Relaxed structures: Pm-3m TiIr3(110) on Fm-3m Pd(110)

1 cell of TiIr3(110) on 2 of Pd(110), with [001] along [001]; the film is strained by +1.5% and +1.5% in the plane and −0.6% along its normal. The learned potential PET-MAD placed the film on the substrate, for up to three pairs of terminations. DFT then relaxed up to 6 Å on each side of the interface, with the rest of the substrate held and the rest of the film rigid, and the same atoms of each slab alone.

The interface (15 Ir, 18 Pd and 5 Ti atoms), relaxed in r2SCAN+rVV10:
38
Lattice="0 3.8972 0 -5.5115 0 0 0 0 38.4" pbc="T T F"
Pd -5.504 0 7.082
Pd -2.748 0 7.082
Pd -4.127 1.949 8.351
Pd -1.371 1.949 8.351
Pd -5.505 0.002 9.764
Pd -2.749 0.002 9.764
Pd -4.133 1.95 11.136
Pd -1.377 1.95 11.136
Pd -2.756 0 12.484
Pd 0 0 12.484
Pd -4.135 1.948 13.866
Pd -1.379 1.948 13.861
Pd -5.506 0 15.24
Pd -2.765 0 15.24
Pd -1.381 1.948 16.599
Pd -4.136 1.948 16.656
Pd -5.51 0 17.993
Pd -2.763 0 17.993
Ti -4.137 1.949 19.414
Ir -1.381 1.948 19.36
Ir -2.751 0 20.671
Ir -0.011 0 20.671
Ir -4.137 1.948 22.013
Ti -1.381 1.949 22.049
Ir -2.746 0 23.355
Ir -0.016 0 23.355
Ti -4.136 1.947 24.711
Ir -1.381 1.949 24.71
Ir -0.003 0 26.06
Ir -2.757 3.895 26.061
Ir -4.135 1.949 27.398
Ti -1.381 1.95 27.422
Ir -2.764 0.001 28.752
Ir -5.506 3.894 28.751
Ir -1.379 1.949 30.126
Ti -4.133 1.953 30.115
Ir -5.461 0.002 31.335
Ir -2.8 3.896 31.337

The strained slab of Pm-3m TiIr3(110) alone (15 Ir and 5 Ti atoms), relaxed in r2SCAN+rVV10:
20
Lattice="0 3.8972 0 -5.5115 0 0 0 0 25.6" pbc="T T F"
Ti -4.14 1.95 6.911
Ir -1.385 1.949 6.894
Ir -2.752 0 8.01
Ir -0.015 0 8.007
Ir -4.139 1.949 9.394
Ti -1.385 1.95 9.451
Ir -2.757 0.001 10.747
Ir -0.012 0.001 10.747
Ti -4.14 1.949 12.102
Ir -1.385 1.95 12.102
Ir -0.006 0.001 13.451
Ir -2.761 3.897 13.452
Ir -4.139 1.95 14.79
Ti -1.385 1.951 14.814
Ir -2.768 0.002 16.143
Ir -5.51 3.895 16.142
Ti -4.137 1.955 17.506
Ir -1.382 1.95 17.518
Ir -5.464 0.003 18.727
Ir -2.804 0 18.729

The interface (15 Ir, 18 Pd and 5 Ti atoms), relaxed in r2SCAN+rVV10:
38
Lattice="0 3.8972 0 -5.5115 0 0 0 0 38.4" pbc="T T F"
Pd -5.504 0 7.103
Pd -2.748 0 7.103
Pd -4.127 1.949 8.372
Pd -1.371 1.949 8.372
Pd -5.505 0.002 9.785
Pd -2.749 0.002 9.785
Pd -4.133 1.95 11.157
Pd -1.377 1.95 11.157
Pd -2.756 0 12.505
Pd 0 0 12.505
Pd -4.135 1.949 13.888
Pd -1.379 1.949 13.888
Pd -2.758 0 15.255
Pd -0.002 0 15.251
Pd -4.127 1.949 16.648
Pd -1.391 1.949 16.648
Pd -0.004 0 17.982
Pd -2.759 0 18.057
Ir -4.13 1.949 19.395
Ir -1.389 1.949 19.395
Ti -2.76 0 20.735
Ir -0.004 0 20.675
Ir -4.134 1.949 22.045
Ir -1.386 1.949 22.044
Ir -2.76 0 23.398
Ti -0.004 0 23.41
Ir -4.137 1.948 24.739
Ir -1.382 1.95 24.738
Ti -2.76 0 26.089
Ir -0.005 0.002 26.088
Ir -4.135 1.948 27.443
Ir -1.381 1.948 27.442
Ir -2.757 0.001 28.783
Ti -0.007 0.002 28.757
Ir -4.133 1.947 30.188
Ir -1.38 1.947 30.195
Ti -2.76 0.002 31.282
Ir -0.001 3.895 31.319

The strained slab of Pm-3m TiIr3(110) alone (15 Ir and 5 Ti atoms), relaxed in r2SCAN+rVV10:
20
Lattice="0 3.8972 0 -5.5115 0 0 0 0 25.6" pbc="T T F"
Ir -1.444 1.95 6.878
Ir -4.081 1.95 6.878
Ti -2.764 0.002 8.136
Ir -0.007 0.001 8.12
Ir -4.152 1.95 9.456
Ir -1.374 1.95 9.456
Ir -2.763 0.001 10.821
Ti -0.007 0.001 10.83
Ir -4.139 1.949 12.148
Ir -1.385 1.95 12.147
Ti -2.763 0.001 13.498
Ir -0.008 0.003 13.498
Ir -4.138 1.949 14.852
Ir -1.384 1.949 14.852
Ir -2.76 0.002 16.193
Ti -0.01 0.003 16.167
Ir -4.136 1.948 17.598
Ir -1.383 1.948 17.604
Ti -2.763 0.003 18.691
Ir -0.003 3.896 18.728
